Relaxed surfaces of AgInS2 (Pna21)

Miller indices refer to the conventional cell with roughly a = 7.0 Å, b = 8.3 Å, c = 6.7 Å. A slab's termination, or an adsorbate's site, needn't be the most stable one. Unless it was free, the lattice is the bulk crystal's, which may come from another functional.

A (110) slab (8 Ag, 8 In and 16 S atoms), relaxed in r2SCAN with the first 12 atoms held:
32
Lattice="6.7441 0 0 0 10.8885 0 0 0 24.2183" pbc="T T F"
In 3.385 5.699 10.36
S 5.869 5.747 10.365
S 2.497 0.96 11.138
In 0.013 0.957 11.187
Ag 3.413 9.509 11.646
S 5.967 9.534 11.613
Ag 0.041 4.868 12.592
S 2.595 4.905 12.573
Ag 3.413 2.498 12.976
S 5.967 2.462 12.995
Ag 0.041 8.746 13.922
S 2.595 8.721 13.955
S 2.739 0.705 6.895
Ag 0.968 10.103 7.336
S 6.115 8.352 7.442
Ag 4.334 9.905 7.38
S 2.64 4.214 8.588
In 3.38 1.878 8.898
S 5.883 1.69 9.04
Ag 0.293 3.856 9.207
In 0.051 7.993 9.715
S 2.541 7.953 9.874
In 3.921 10.724 14.245
In 3.448 6.437 14.294
S 5.927 6.478 14.411
In 0.129 1.579 15.135
S 2.579 1.612 15.344
S 5.836 10.342 15.685
In 0.383 5.085 15.956
Ag 3.811 3.57 16.261
S 2.622 5.736 16.544
S 6.151 3.15 16.963
